Relaxed crystal structures

Ba2CoH5 (I4mm), no spin, relaxed in r2SCAN:
{"group": "I4mm", "cell": {"a": 5.527, "c": 7.954}, "sites": [["Ba", "4b", 0, 0.5, 0.25], ["Co", "2a", 0, 0, 0.0127], ["H", "2a", 0, 0, 0.2222], ["H", "8c", 0.2013, 0.2013, 0.9984]]}

BaSrRhH5 (P4/nmm), relaxed in r2SCAN:
{"group": "P4/nmm", "origin": 2, "cell": {"a": 5.495, "c": 7.974}, "sites": [["Sr", "2a", 0.75, 0.25, 0], ["Ba", "2b", 0.75, 0.25, 0.5], ["Rh", "2c", 0.25, 0.25, 0.2394], ["H", "2c", 0.25, 0.25, 0.4729], ["H", "8j", 0.4658, 0.4658, 0.2271]]}

BaCaIrH5 (P4/nmm), relaxed in r2SCAN:
{"group": "P4/nmm", "origin": 2, "cell": {"a": 5.271, "c": 7.917}, "sites": [["Ba", "2a", 0.75, 0.25, 0], ["Ca", "2b", 0.75, 0.25, 0.5], ["Ir", "2c", 0.25, 0.25, 0.2842], ["H", "2c", 0.25, 0.25, 0.5025], ["H", "8j", 0.4748, 0.4748, 0.2743]]}

BaCaIrH5 (P4/nmm), relaxed in r2SCAN:
{"group": "P4/nmm", "origin": 2, "cell": {"a": 5.345, "c": 7.873}, "sites": [["Ca", "2a", 0.75, 0.25, 0], ["Ba", "2b", 0.75, 0.25, 0.5], ["Ir", "2c", 0.25, 0.25, 0.2263], ["H", "2c", 0.25, 0.25, 0.455], ["H", "8j", 0.4722, 0.4722, 0.2156]]}

BaCaIrH5 (P4mm), relaxed in r2SCAN:
{"group": "P4mm", "cell": {"a": 5.31, "c": 7.898}, "sites": [["Ca", "2c", 0.5, 0, 0], ["Ba", "2c", 0.5, 0, 0.5001], ["Ir", "1a", 0, 0, 0.2238], ["Ir", "1b", 0.5, 0.5, 0.7823], ["H", "1a", 0, 0, 0.4513], ["H", "1b", 0.5, 0.5, 0.0005], ["H", "4d", 0.2234, 0.2234, 0.2149], ["H", "4d", 0.2765, 0.2765, 0.7741]]}

BaCaIrH5 (C2/m), relaxed in r2SCAN:
{"group": "C2/m", "cell": {"a": 7.858, "b": 7.522, "c": 7.585, "beta": 90.71}, "sites": [["Ca", "4g", 0, 0.2456, 0], ["Ba", "4h", 0, 0.2454, 0.5], ["Ir", "4i", 0.2542, 0, 0.2229], ["H", "4i", 0.4783, 0, 0.2189], ["H", "4i", 0.2374, 0, 0.0053], ["H", "4i", 0.2519, 0, 0.4473], ["H", "8j", 0.2439, 0.223, 0.2215]]}
